Relaxed structures from a DFT study of these cases:
- a 2-atom Cu cluster on bare hexagonal La2O3(0001)
- a single Cu adatom on bare hexagonal La2O3(0001)
- a 3-atom Cu cluster on bare hexagonal La2O3(0001)
- a 4-atom Cu cluster on bare hexagonal La2O3(0001)
- a 5-atom Cu cluster on bare hexagonal La2O3(0001)
- a 6-atom Cu cluster on bare hexagonal La2O3(0001)

They can include metastable forms and reference structures, such as a clean host or a free molecule. Learned potentials proposed many of the starting structures, and made any amorphous part.

A slab (Cu6La36O54), relaxed in PBEsol with the first 45 atoms held:
96
Lattice="11.7859 0 0 -5.893 10.2069 0 0 0 28.8" pbc="T T F"
O 1.963 1.133 2
O 5.892 1.133 2
O 9.821 1.133 2
O -0.001 4.536 2
O 3.928 4.536 2
O 7.856 4.536 2
O -1.965 7.938 2
O 1.963 7.938 2
O 5.892 7.938 2
La -0.001 2.267 2.603
La 3.928 2.267 2.603
La 7.856 2.267 2.603
La -1.965 5.67 2.603
La 1.963 5.67 2.603
La 5.892 5.67 2.603
La -3.93 9.072 2.603
La -0.001 9.072 2.603
La 3.928 9.072 2.603
O 3.928 -0.001 4.106
O 7.856 -0.001 4.106
O 11.785 -0.001 4.106
O 1.963 3.401 4.106
O 5.892 3.401 4.106
O 9.821 3.401 4.106
O -0.001 6.804 4.106
O 3.928 6.804 4.106
O 7.856 6.804 4.106
La 1.963 1.133 5.585
La 5.892 1.133 5.585
La 9.821 1.133 5.585
La -0.001 4.536 5.585
La 3.928 4.536 5.585
La 7.856 4.536 5.585
La -1.965 7.938 5.585
La 1.963 7.938 5.585
La 5.892 7.938 5.585
O -0.001 2.267 6.241
O 3.928 2.267 6.241
O 7.856 2.267 6.241
O -1.965 5.67 6.241
O 1.963 5.67 6.241
O 5.892 5.67 6.241
O -3.93 9.072 6.241
O -0.001 9.072 6.241
O 3.928 9.072 6.241
O 9.863 1.153 7.935
O 1.931 1.172 7.958
O -0.037 4.493 7.952
O 3.959 4.522 7.974
O 7.855 4.552 7.989
O 5.892 7.911 8.021
O 5.877 1.115 8.05
O -1.938 7.933 8.064
O 1.949 7.967 8.139
La 1.939 5.59 8.624
La 5.894 5.646 8.641
La 3.974 9.15 8.632
La -0.006 2.265 8.672
La 3.885 2.263 8.656
La 7.894 2.262 8.652
La -1.954 5.636 8.668
La -3.933 9.12 8.659
La -0.036 9.103 8.695
O 3.676 0.164 10.04
O -5.856 10.191 10.048
O 8.155 0.181 10.09
O 9.681 3.347 10.142
O 1.969 3.545 10.11
O 0.085 6.46 10.14
O 5.977 3.372 10.198
O 3.902 6.649 10.184
O -3.911 6.799 10.195
La 2.053 7.868 11.26
O -0.031 9.092 11.379
La 1.958 1.097 11.635
La 5.807 1.277 11.57
La -2.063 7.843 11.65
La 5.971 7.86 11.573
La 9.788 1.149 11.666
La 7.846 4.49 11.659
La 0.027 4.584 11.705
La 3.913 4.593 11.689
O 0.002 2.275 12.095
O 4.027 8.975 12.149
O 3.869 2.332 12.16
O -2 5.622 12.213
O 5.912 5.649 12.233
O -3.944 9.031 12.218
O 7.802 2.276 12.48
O 1.994 5.739 12.501
Cu 0.209 8.965 13.299
Cu 2.993 9.161 13.734
Cu 1.477 7.042 13.932
Cu 7.572 0.966 13.967
Cu 5.339 0.408 14.745
Cu 1.292 9.148 15.24

A slab (Cu6La36O54), relaxed in rev-vdW-DF2 with the first 45 atoms held:
96
Lattice="11.7859 0 0 -5.893 10.2069 0 0 0 28.8" pbc="T T F"
O 1.963 1.133 2
O 5.892 1.133 2
O 9.821 1.133 2
O -0.001 4.536 2
O 3.928 4.536 2
O 7.856 4.536 2
O -1.965 7.938 2
O 1.963 7.938 2
O 5.892 7.938 2
La -0.001 2.267 2.603
La 3.928 2.267 2.603
La 7.856 2.267 2.603
La -1.965 5.67 2.603
La 1.963 5.67 2.603
La 5.892 5.67 2.603
La -3.93 9.072 2.603
La -0.001 9.072 2.603
La 3.928 9.072 2.603
O 3.928 -0.001 4.106
O 7.856 -0.001 4.106
O 11.785 -0.001 4.106
O 1.963 3.401 4.106
O 5.892 3.401 4.106
O 9.821 3.401 4.106
O -0.001 6.804 4.106
O 3.928 6.804 4.106
O 7.856 6.804 4.106
La 1.963 1.133 5.585
La 5.892 1.133 5.585
La 9.821 1.133 5.585
La -0.001 4.536 5.585
La 3.928 4.536 5.585
La 7.856 4.536 5.585
La -1.965 7.938 5.585
La 1.963 7.938 5.585
La 5.892 7.938 5.585
O -0.001 2.267 6.241
O 3.928 2.267 6.241
O 7.856 2.267 6.241
O -1.965 5.67 6.241
O 1.963 5.67 6.241
O 5.892 5.67 6.241
O -3.93 9.072 6.241
O -0.001 9.072 6.241
O 3.928 9.072 6.241
O 1.934 1.167 7.993
O 9.858 1.151 7.973
O -0.033 4.497 7.988
O 3.954 4.523 8.01
O 7.856 4.55 8.026
O 5.88 1.114 8.084
O -1.937 7.938 8.095
O 5.892 7.916 8.054
O 1.947 7.963 8.172
La -0.006 2.266 8.714
La 3.889 2.263 8.701
La 7.891 2.263 8.697
La -1.955 5.641 8.713
La 1.94 5.597 8.67
La 5.893 5.649 8.686
La -3.932 9.115 8.705
La -0.034 9.101 8.748
La 3.969 9.141 8.676
O 3.692 0.154 10.123
O -5.861 10.197 10.139
O 8.129 0.168 10.166
O 9.709 3.355 10.217
O 1.962 3.522 10.186
O 0.071 6.484 10.212
O 3.911 6.667 10.246
O 5.96 3.377 10.262
O -3.914 6.801 10.264
La 2.042 7.874 11.38
O -0.024 9.091 11.525
La 1.957 1.103 11.746
La 5.817 1.265 11.674
La 5.963 7.87 11.684
La 9.792 1.145 11.763
La 7.847 4.495 11.76
La 0.021 4.575 11.803
La 3.914 4.586 11.787
La -2.054 7.852 11.762
O -0.003 2.272 12.254
O 3.876 2.328 12.299
O -1.999 5.622 12.346
O 4.012 8.98 12.274
O 5.909 5.65 12.365
O -3.945 9.037 12.352
O 7.808 2.276 12.576
O 1.991 5.732 12.595
Cu 0.193 8.963 13.492
Cu 3.015 9.161 13.927
Cu 1.475 7.019 14.109
Cu 7.578 0.993 14.153
Cu 5.301 0.44 14.926
Cu 1.295 9.157 15.452
